Relaxed structures: I41md NbP(103) on Pc Ag2ZnSiS4(010)

4 cells of NbP(103) on 2 of Ag2ZnSiS4(010), with [010] along [100]; the film is strained by +3.6% and −4.0% in the plane and +0.7% along its normal. The learned potential PET-MAD placed the film on the substrate, for up to three pairs of terminations. DFT then relaxed up to 6 Å on each side of the interface, with the rest of the substrate held and the rest of the film rigid, and the same atoms of each slab alone.

The interface (24 Ag, 40 Nb, 40 P, 48 S, 12 Si and 12 Zn atoms), relaxed in r2SCAN+rVV10:
176
Lattice="6.4021 0 0 -0.1298 15.7153 0 0 0 44.8" pbc="T T F"
S 3.693 6.219 7.106
S 3.628 14.077 7.106
S 4.041 1.838 7.429
S 3.976 9.695 7.429
S 1.083 0.064 8.032
Ag 5.93 5.83 7.985
S 1.018 7.921 8.032
Ag 5.865 13.687 7.985
Si 3.239 0.031 8.245
Zn 6.156 1.883 8.17
Si 3.174 7.889 8.245
Zn 6.091 9.741 8.17
Ag 3.35 4.118 8.458
Ag 3.285 11.976 8.458
S 0.747 3.829 8.803
S 0.682 11.687 8.803
S 3.788 7.838 10.332
S 3.723 15.696 10.332
Ag -0.065 7.834 10.386
Ag -0.13 15.692 10.386
Si 0.008 3.986 10.808
Si -0.057 11.844 10.808
S 4.279 4.074 10.878
S 4.214 11.932 10.878
Ag 3.086 1.981 11.642
S 0.851 5.757 11.633
Zn 3.191 5.993 11.583
Ag 3.022 9.839 11.642
S 0.786 13.615 11.633
Zn 3.127 13.851 11.583
S 0.596 2.172 11.778
S 0.531 10.03 11.778
S 3.778 6.128 13.855
S 3.713 13.986 13.855
S 4.054 1.79 14.012
Zn 6.378 2.027 14.028
Ag 6.261 5.905 13.989
S 3.99 9.647 14.012
Zn 6.313 9.884 14.028
Ag 6.196 13.762 13.989
S 1.091 0.139 14.78
S 1.026 7.997 14.78
Si 3.217 0.037 14.879
Si 3.152 7.895 14.879
Ag 3.169 3.929 15.083
Ag 3.104 11.786 15.083
S 0.648 3.872 15.255
S 0.583 11.729 15.255
S 3.817 7.801 16.906
S 3.752 15.658 16.906
Ag 0 0 17.078
Ag -0.065 7.858 17.078
Si -0.017 3.966 17.282
Si -0.082 11.823 17.282
S 4.26 4.068 17.381
S 4.195 11.926 17.381
S 0.821 5.719 18.149
Zn 3.145 5.956 18.133
S 0.756 13.576 18.149
Zn 3.08 13.813 18.133
Ag 3.092 1.976 18.172
Ag 3.027 9.834 18.172
S 0.61 2.199 18.306
S 0.545 10.057 18.306
S 3.767 6.153 20.379
S 3.693 14.011 20.418
S 4.134 1.76 20.519
Ag 6.25 5.88 20.493
Zn 6.2 9.692 20.487
Ag 6.191 13.946 20.487
Zn 0.041 2.087 20.58
S 3.878 9.622 20.566
Si 3.198 0.079 21.447
S 1.106 0.25 21.352
Ag 3.248 3.918 21.422
Si 3.079 7.878 21.444
S 0.943 7.931 21.493
S 0.372 11.627 21.518
Ag 2.883 11.84 21.499
S 0.763 3.93 21.842
S 3.8 7.762 23.47
Si 6.141 11.961 23.522
S 3.621 15.647 23.542
S 4.333 3.798 23.737
S 0.518 13.892 23.699
Si 0.049 4.029 23.837
S 4.011 11.79 23.806
Ag 6.306 8.244 23.867
Zn 2.709 13.693 24.442
Zn 3.317 5.784 24.53
S 0.818 5.912 24.66
S 0.545 10.472 24.842
Ag 3.153 9.719 25.086
Ag 3.69 1.837 25.298
S 0.773 2.628 25.269
Ag 5.529 15.139 25.288
P 3.829 5.316 26.748
P 2.226 13.162 26.71
P 0.639 5.296 26.831
P 5.439 13.086 26.906
P 2.369 0.86 27.31
P 5.495 0.867 27.33
Nb 2.258 3.445 27.333
Nb 5.451 3.432 27.266
P 0.647 8.699 27.347
P 3.856 8.767 27.298
Nb 0.649 11.224 27.277
Nb 3.813 11.383 27.445
Nb 5.432 6.927 27.95
Nb 0.599 14.767 27.929
Nb 2.26 6.921 27.965
Nb 3.82 14.722 27.971
P 0.672 3.128 29.209
P 3.886 3.119 29.235
P 2.203 10.994 29.267
P 5.452 10.985 29.254
Nb 2.296 1.244 29.806
Nb 5.493 1.252 29.816
Nb 0.632 9.095 29.833
Nb 3.834 9.113 29.818
P 0.654 6.527 29.864
P 3.86 6.528 29.866
P 2.198 14.378 29.857
P 5.42 14.392 29.867
Nb 5.472 4.643 30.448
Nb 2.271 4.644 30.45
Nb 0.615 12.511 30.483
Nb 3.816 12.51 30.459
P 3.899 0.848 31.749
P 0.698 0.85 31.746
P 2.238 8.705 31.754
P 5.435 8.706 31.755
P 0.676 4.255 32.369
P 3.877 4.255 32.369
Nb 0.647 6.839 32.365
Nb 3.848 6.839 32.365
P 2.211 12.113 32.369
P 5.412 12.113 32.369
Nb 2.182 14.697 32.365
Nb 5.383 14.697 32.365
Nb 2.289 2.376 32.991
Nb 5.49 2.376 32.991
Nb 0.624 10.234 32.991
Nb 3.825 10.234 32.991
P 2.249 6.45 34.284
P 5.45 6.45 34.284
P 0.584 14.308 34.284
P 3.785 14.308 34.284
P 0.694 1.947 34.853
P 3.895 1.947 34.853
Nb 0.659 4.561 34.908
Nb 3.861 4.561 34.908
P 2.23 9.805 34.853
P 5.431 9.805 34.853
Nb 2.195 12.419 34.908
Nb 5.396 12.419 34.908
Nb 2.306 0.073 35.608
Nb 5.507 0.073 35.608
Nb 0.64 7.931 35.608
Nb 3.841 7.931 35.608
P 2.261 4.107 36.893
P 5.462 4.107 36.893
P 0.596 11.964 36.893
P 3.797 11.964 36.893
Nb 0.669 2.276 37.227
Nb 3.87 2.276 37.227
Nb 2.205 10.133 37.227
Nb 5.406 10.133 37.227
Nb 0.655 5.812 37.611
Nb 3.856 5.812 37.611
Nb 2.191 13.67 37.611
Nb 5.391 13.67 37.611
P 2.25 7.742 37.724
P 5.451 7.742 37.724
P 0.585 15.6 37.724
P 3.786 15.6 37.724

The strained slab of I41md NbP(103) alone (40 Nb and 40 P atoms), relaxed in r2SCAN+rVV10:
80
Lattice="6.4021 0 0 -0.1298 15.7153 0 0 0 24" pbc="T T F"
P 0.661 5.235 6.515
P 3.862 5.234 6.517
P 2.197 13.093 6.515
P 5.398 13.092 6.517
P 2.313 0.956 7.041
P 5.515 0.956 7.041
P 0.648 8.814 7.041
P 3.849 8.814 7.041
Nb 2.269 3.496 7.247
Nb 5.472 3.497 7.247
Nb 0.605 11.354 7.247
Nb 3.805 11.354 7.247
Nb 2.254 6.91 7.636
Nb 5.455 6.911 7.636
Nb 0.589 14.768 7.636
Nb 3.79 14.768 7.637
P 0.673 3.079 9.085
P 3.874 3.079 9.085
P 2.209 10.936 9.085
P 5.41 10.937 9.085
Nb 2.287 1.192 9.584
Nb 5.488 1.192 9.584
P 0.656 6.499 9.566
P 3.857 6.499 9.566
Nb 0.621 9.05 9.585
Nb 3.822 9.05 9.584
P 2.192 14.356 9.566
P 5.393 14.356 9.566
Nb 2.267 4.623 10.219
Nb 5.468 4.623 10.219
Nb 0.601 12.48 10.219
Nb 3.802 12.48 10.219
P 0.691 0.801 11.511
P 3.892 0.801 11.511
P 2.227 8.659 11.511
P 5.428 8.659 11.511
P 0.667 4.217 12.117
P 3.868 4.217 12.117
Nb 0.638 6.801 12.114
Nb 3.839 6.801 12.114
P 2.203 12.075 12.117
P 5.404 12.075 12.117
Nb 2.174 14.659 12.114
Nb 5.375 14.659 12.114
Nb 2.28 2.338 12.739
Nb 5.481 2.338 12.739
Nb 0.615 10.195 12.739
Nb 3.816 10.195 12.739
P 2.24 6.412 14.032
P 5.441 6.412 14.032
P 0.575 14.269 14.032
P 3.776 14.269 14.032
P 0.685 1.909 14.601
P 3.886 1.909 14.601
P 2.221 9.767 14.601
P 5.422 9.767 14.601
Nb 0.651 4.523 14.656
Nb 3.852 4.523 14.656
Nb 2.186 12.381 14.656
Nb 5.387 12.381 14.656
Nb 2.297 0.035 15.356
Nb 5.498 0.035 15.356
Nb 0.632 7.893 15.356
Nb 3.833 7.893 15.356
P 2.252 4.069 16.641
P 5.453 4.069 16.641
P 0.587 11.926 16.641
P 3.788 11.926 16.641
Nb 0.66 2.237 16.976
Nb 3.862 2.237 16.976
Nb 2.196 10.095 16.976
Nb 5.397 10.095 16.976
Nb 0.646 5.774 17.359
Nb 3.847 5.774 17.359
Nb 2.182 13.632 17.359
Nb 5.383 13.632 17.359
P 2.241 7.704 17.472
P 5.442 7.704 17.472
P 0.576 15.562 17.472
P 3.777 15.562 17.472
